Relaxed point defects in Mg2Cd3TeS4 (I-4m2)

Each is one defect in a periodic cell, named by the atoms that it adds and removes. Nearby atoms may have rearranged, and its site needn't be the most stable one. Unless it was free, the lattice is the bulk crystal's, which may come from another functional.

One Cd vacancy (Cd26Mg18S36Te9), relaxed in r2SCAN+rVV10:
89
Lattice="12.6327 0 0 0 12.6327 0 -18.949 -18.949 14.4531" pbc="T T T"
Cd 4.211 0 0.003
Cd 8.422 0 0.003
Cd 0 4.189 0.019
Cd 4.201 4.198 0.025
Cd 8.432 4.198 0.025
Cd 0 8.444 0.019
Cd 4.201 8.435 0.025
Cd 8.432 8.435 0.025
S 0 2.083 1.414
S 4.205 2.097 1.441
S 8.428 2.097 1.441
S 4.21 6.316 1.45
S 8.423 6.316 1.45
S 4.205 10.536 1.441
S 8.428 10.536 1.441
S 0 10.55 1.414
S 0 6.316 1.452
Mg 6.316 -2.076 2.704
Mg -2.093 -1.986 2.734
Mg 2.093 -1.986 2.734
Mg -2.093 1.986 2.734
Mg 2.093 1.986 2.734
Mg 6.316 2.076 2.704
Mg -2.111 6.316 2.716
Mg 2.111 6.316 2.716
Mg 6.316 6.316 2.724
S -2.134 -4.167 3.974
S 2.134 -4.167 3.974
S 6.316 -4.196 3.982
S 6.316 0 4.009
S -2.134 4.167 3.974
S 2.134 4.167 3.974
S 6.316 4.196 3.982
S -2.02 0 4.068
S 2.02 0 4.068
Cd 0 -4.201 5.272
Cd -4.135 0 5.337
Cd 4.135 0 5.337
Cd 0 4.201 5.272
Cd -4.236 -4.167 5.453
Cd 4.236 -4.167 5.453
Cd -4.236 4.167 5.453
Cd 4.236 4.167 5.453
Te 0 -1.413 7.104
Te 0 1.413 7.104
Te -8.413 -6.316 7.215
Te -4.22 -6.316 7.215
Te 0 -6.316 7.165
Te -8.446 -2.067 7.252
Te -4.187 -2.067 7.252
Te -8.446 2.067 7.252
Te -4.187 2.067 7.252
Cd -10.6 -10.615 9.009
Cd -2.033 -10.615 9.009
Cd -6.316 -10.523 9.032
Cd -10.509 -6.316 9.024
Cd -6.316 -6.316 9.046
Cd -2.124 -6.316 9.024
Cd -6.316 -2.109 9.032
Cd -10.6 -2.018 9.009
Cd -2.033 -2.018 9.009
S -10.569 -8.462 10.403
S -2.064 -8.462 10.403
S -10.569 -4.171 10.403
S -2.064 -4.171 10.403
S -6.316 -12.633 10.482
S -6.316 -8.422 10.481
S -6.316 -4.21 10.481
S -10.526 -12.633 10.555
S -2.107 -12.633 10.555
Mg -8.45 -8.439 11.718
Mg -4.183 -8.439 11.718
Mg -8.45 -4.194 11.718
Mg -4.183 -4.194 11.718
Mg -12.633 -12.633 11.822
Mg -8.4 -12.633 11.78
Mg -4.233 -12.633 11.78
Mg -12.633 -8.429 11.752
Mg -12.633 -4.204 11.752
S -16.843 -14.746 13.03
S -8.422 -14.746 13.03
S -16.843 -10.52 13.03
S -8.422 -10.52 13.03
S -16.815 -6.316 12.968
S -12.633 -6.316 13.003
S -8.45 -6.316 12.968
S -12.633 -14.752 13.054
S -12.633 -10.513 13.054
Cd -6.316 -6.316 14.396
